Relaxed crystal structures

Li4GeSe4 (Pnma), relaxed in r2SCAN+rVV10:
{"group": "Pnma", "cell": {"a": 14.713, "b": 8.114, "c": 6.454}, "sites": [["Li", "4a", 0, 0, 0], ["Li", "4c", 0.4141, 0.75, 0.8767], ["Li", "8d", 0.1767, 0.5002, 0.8143], ["Ge", "4c", 0.4107, 0.25, 0.8535], ["Se", "4c", 0.4141, 0.25, 0.2175], ["Se", "4c", 0.0633, 0.25, 0.7725], ["Se", "8d", 0.3424, 0.0104, 0.7197]]}

Li3GeSe3 (R-3), relaxed in r2SCAN+rVV10:
{"group": "R-3", "cell": {"a": 7.465, "c": 21.273}, "sites": [["Ge", "6c", 0, 0, 0.057], ["Se", "18f", 0.2794, -0.0354, 0.0925], ["Li", "18f", 0.2815, 0.9869, 0.2145]]}

Li3GeTeSe2 (P21/c), relaxed in r2SCAN+rVV10:
{"group": "P2_1/c", "cell": {"a": 7.825, "b": 11.797, "c": 7.633, "beta": 113.02}, "sites": [["Li", "4e", 0.0001, 0.1376, 0.0761], ["Li", "4e", 0.1784, 0.0707, 0.4897], ["Li", "4e", 0.4183, 0.7218, 0.8131], ["Ge", "4e", 0.334, 0.0137, 0.9509], ["Se", "4e", 0.1828, 0.613, 0.1948], ["Se", "4e", 0.2453, 0.5334, 0.7057], ["Te", "4e", 0.2927, 0.2175, 0.8249]]}

Li3GeTeSe2 (P21/c), relaxed in r2SCAN+rVV10:
{"group": "P2_1/c", "cell": {"a": 7.854, "b": 11.653, "c": 7.259, "beta": 109.91}, "sites": [["Li", "4e", 0.0072, 0.1459, 0.0453], ["Li", "4e", 0.1731, 0.0961, 0.4837], ["Li", "4e", 0.4451, 0.6978, 0.8715], ["Ge", "4e", 0.3385, 0.0179, 0.9458], ["Te", "4e", 0.1995, 0.6318, 0.1728], ["Se", "4e", 0.2387, 0.5211, 0.7104], ["Se", "4e", 0.2967, 0.2057, 0.8144]]}

Na3GeTeSe2 (P21/c), relaxed in r2SCAN+rVV10:
{"group": "P2_1/c", "cell": {"a": 8.613, "b": 12.163, "c": 8.289, "beta": 119.72}, "sites": [["Na", "4e", 0.0191, 0.1523, 0.0212], ["Na", "4e", 0.2581, 0.0696, 0.5282], ["Na", "4e", 0.4537, 0.7701, 0.6814], ["Ge", "4e", 0.3472, 0.0135, 0.9695], ["Te", "4e", 0.1514, 0.6259, 0.2178], ["Se", "4e", 0.3344, 0.5269, 0.7398], ["Se", "4e", 0.2626, 0.1969, 0.8745]]}

Na3GeTeSe2 (P21/c), relaxed in r2SCAN+rVV10:
{"group": "P2_1/c", "cell": {"a": 8.531, "b": 12.226, "c": 8.133, "beta": 118.58}, "sites": [["Na", "4e", 0.017, 0.1501, 0.0202], ["Na", "4e", 0.2491, 0.0868, 0.5321], ["Na", "4e", 0.4145, 0.804, 0.5438], ["Ge", "4e", 0.3466, 0.0143, 0.9685], ["Te", "4e", 0.1675, 0.6297, 0.2156], ["Se", "4e", 0.3216, 0.5178, 0.7407], ["Se", "4e", 0.254, 0.1928, 0.8564]]}

Li4GeTeSe3 (Pmn21), relaxed in r2SCAN+rVV10:
{"group": "Pmn2_1", "cell": {"a": 8.479, "b": 6.199, "c": 8.143}, "sites": [["Ge", "2a", 0, 0.7463, 0.995], ["Te", "2a", 0, 0.957, 0.2665], ["Se", "2a", 0, 0.9482, 0.7458], ["Se", "4b", 0.2368, 0.5426, 0.9863], ["Li", "4b", 0.2946, 0.7469, 0.2634], ["Li", "4b", 0.2665, 0.7423, 0.7106]]}

Li8Ge2TeSe7 (Pm), relaxed in r2SCAN+rVV10:
{"group": "Pm", "cell": {"a": 6.157, "b": 8.293, "c": 8.126, "beta": 89.53}, "sites": [["Ge", "1a", 0.746, 0, 0.995], ["Ge", "1b", 0.2491, 0.5, 0.4945], ["Te", "1a", 0.9518, 0, 0.2693], ["Se", "1a", 0.9559, 0, 0.749], ["Se", "2c", 0.5456, 0.2447, 0.9885], ["Se", "1b", 0.0419, 0.5, 0.7404], ["Se", "1b", 0.0537, 0.5, 0.2434], ["Se", "2c", 0.4563, 0.26, 0.492], ["Li", "2c", 0.7443, 0.2969, 0.2664], ["Li", "2c", 0.7531, 0.2772, 0.7108], ["Li", "2c", 0.2477, 0.2221, 0.7712], ["Li", "2c", 0.2611, 0.2304, 0.2143]]}

Li8Ge2TeSe7 (P21/m), relaxed in r2SCAN+rVV10:
{"group": "P2_1/m", "cell": {"a": 14.709, "b": 8.202, "c": 6.599, "beta": 90.55}, "sites": [["Li", "2a", 0, 0, 0], ["Li", "2d", 0.5, 0, 0.5], ["Li", "2e", 0.4085, 0.75, 0.8871], ["Li", "2e", 0.9113, 0.75, 0.6206], ["Li", "4f", 0.1758, 0.5031, 0.818], ["Li", "4f", 0.683, 0.4798, 0.67], ["Ge", "2e", 0.4081, 0.25, 0.8419], ["Ge", "2e", 0.9145, 0.25, 0.6482], ["Te", "2e", 0.4072, 0.25, 0.2269], ["Se", "2e", 0.9146, 0.25, 0.2908], ["Se", "2e", 0.0673, 0.25, 0.772], ["Se", "2e", 0.5617, 0.25, 0.725], ["Se", "4f", 0.3404, 0.0084, 0.7173], ["Se", "4f", 0.8456, 0.0144, 0.7817]]}

Li8Ge2TeSe7 (Pmn21), relaxed in r2SCAN+rVV10:
{"group": "Pmn2_1", "cell": {"a": 8.29, "b": 12.311, "c": 8.134}, "sites": [["Ge", "2a", 0, 0.8709, 0.995], ["Ge", "2a", 0, 0.3778, 0.9901], ["Te", "2a", 0, 0.9781, 0.2658], ["Se", "2a", 0, 0.9732, 0.7467], ["Se", "4b", 0.2428, 0.7687, 0.9895], ["Se", "2a", 0, 0.4777, 0.2383], ["Se", "2a", 0, 0.4782, 0.7419], ["Se", "4b", 0.2421, 0.2761, 0.9867], ["Li", "4b", 0.2959, 0.8707, 0.2666], ["Li", "4b", 0.2668, 0.8682, 0.71], ["Li", "4b", 0.2782, 0.3774, 0.2669], ["Li", "4b", 0.2793, 0.3774, 0.7103]]}
